Relaxed crystal structures

WPt3 (Pmmn), relaxed in r2SCAN:
{"group": "Pmmn", "origin": 2, "cell": {"a": 4.574, "b": 5.488, "c": 4.85}, "sites": [["W", "2a", 0.25, 0.25, 0.1619], ["Pt", "2b", 0.25, 0.75, 0.1451], ["Pt", "4e", 0.25, 0.5007, 0.6617]]}

WPt3 (C2/m), relaxed in r2SCAN:
{"group": "C2/m", "cell": {"a": 8.828, "b": 3.9, "c": 7.915, "beta": 116.56}, "sites": [["W", "4i", 0.1302, 0, 0.1967], ["Pt", "4i", 0.3803, 0, 0.0607], ["Pt", "4i", 0.1267, 0, 0.6958], ["Pt", "4i", 0.3714, 0, 0.5664]]}

WPt3 (C2/m), relaxed in r2SCAN:
{"group": "C2/m", "cell": {"a": 8.829, "b": 3.923, "c": 21.158, "beta": 94.48}, "sites": [["W", "2a", 0, 0, 0], ["W", "4i", 0.8317, 0, 0.169], ["W", "4i", 0.9612, 0, 0.2931], ["W", "2d", 0, 0.5, 0.5], ["Pt", "4i", 0.7073, 0, 0.0405], ["Pt", "4i", 0.4194, 0, 0.0833], ["Pt", "4i", 0.1257, 0, 0.1239], ["Pt", "4i", 0.5382, 0, 0.2074], ["Pt", "4i", 0.2557, 0, 0.2484], ["Pt", "4i", 0.6697, 0, 0.3303], ["Pt", "4i", 0.3817, 0, 0.374], ["Pt", "4i", 0.0804, 0, 0.4183], ["Pt", "4i", 0.794, 0, 0.4595]]}

WPt3 (Cm), relaxed in r2SCAN:
{"group": "Cm", "cell": {"a": 8.829, "b": 3.913, "c": 21.223, "beta": 94.51}, "sites": [["W", "2a", 0, 0, 0], ["W", "2a", 0.8335, 0, 0.1705], ["W", "2a", 0.3738, 0, 0.3728], ["W", "2a", 0.5013, 0, 0.5034], ["W", "2a", 0.0392, 0, 0.7077], ["W", "2a", 0.1678, 0, 0.8313], ["Pt", "2a", 0.7086, 0, 0.0413], ["Pt", "2a", 0.419, 0, 0.0818], ["Pt", "2a", 0.1272, 0, 0.1232], ["Pt", "2a", 0.5406, 0, 0.2042], ["Pt", "2a", 0.2564, 0, 0.2485], ["Pt", "2a", 0.9546, 0, 0.2928], ["Pt", "2a", 0.6664, 0, 0.336], ["Pt", "2a", 0.0785, 0, 0.4177], ["Pt", "2a", 0.7971, 0, 0.4576], ["Pt", "2a", 0.2087, 0, 0.5399], ["Pt", "2a", 0.9194, 0, 0.5817], ["Pt", "2a", 0.6183, 0, 0.6266], ["Pt", "2a", 0.3308, 0, 0.6701], ["Pt", "2a", 0.7439, 0, 0.7517], ["Pt", "2a", 0.4617, 0, 0.7929], ["Pt", "2a", 0.8739, 0, 0.8759], ["Pt", "2a", 0.5801, 0, 0.9172], ["Pt", "2a", 0.2926, 0, 0.9594]]}

WPt3 (C2/m), relaxed in r2SCAN:
{"group": "C2/m", "cell": {"a": 8.821, "b": 3.92, "c": 14.19, "beta": 97.13}, "sites": [["W", "2a", 0, 0, 0], ["W", "4i", 0.9374, 0, 0.1904], ["W", "2d", 0, 0.5, 0.5], ["Pt", "4i", 0.3157, 0, 0.0623], ["Pt", "4i", 0.6193, 0, 0.1228], ["Pt", "4i", 0.2468, 0, 0.2455], ["Pt", "4i", 0.5563, 0, 0.3102], ["Pt", "4i", 0.8799, 0, 0.3764], ["Pt", "4i", 0.1863, 0, 0.44]]}

WPt3 (Cm), relaxed in r2SCAN:
{"group": "Cm", "cell": {"a": 8.828, "b": 3.919, "c": 28.387, "beta": 97.35}, "sites": [["W", "2a", 0, 0, 0], ["W", "2a", 0.2515, 0, 0.128], ["W", "2a", 0.8109, 0, 0.2807], ["W", "2a", 0.7489, 0, 0.3748], ["W", "2a", 0.6866, 0, 0.4705], ["W", "2a", 0.2518, 0, 0.625], ["W", "2a", 0.8158, 0, 0.78], ["W", "2a", 0.7481, 0, 0.8735], ["Pt", "2a", 0.312, 0, 0.031], ["Pt", "2a", 0.6219, 0, 0.0614], ["Pt", "2a", 0.9347, 0, 0.0924], ["Pt", "2a", 0.5611, 0, 0.1534], ["Pt", "2a", 0.8674, 0, 0.1863], ["Pt", "2a", 0.1916, 0, 0.2198], ["Pt", "2a", 0.501, 0, 0.2519], ["Pt", "2a", 0.1284, 0, 0.3136], ["Pt", "2a", 0.4327, 0, 0.3437], ["Pt", "2a", 0.0647, 0, 0.4064], ["Pt", "2a", 0.3684, 0, 0.4364], ["Pt", "2a", -0.0034, 0, 0.4979], ["Pt", "2a", 0.3067, 0, 0.5302], ["Pt", "2a", 0.631, 0, 0.5632], ["Pt", "2a", 0.938, 0, 0.5949], ["Pt", "2a", 0.5664, 0, 0.6552], ["Pt", "2a", 0.8733, 0, 0.6865], ["Pt", "2a", 0.1962, 0, 0.7195], ["Pt", "2a", 0.506, 0, 0.7524], ["Pt", "2a", 0.1327, 0, 0.8137], ["Pt", "2a", 0.4353, 0, 0.8445], ["Pt", "2a", 0.064, 0, 0.9069], ["Pt", "2a", 0.3785, 0, 0.9379], ["Pt", "2a", 0.6873, 0, 0.9694]]}
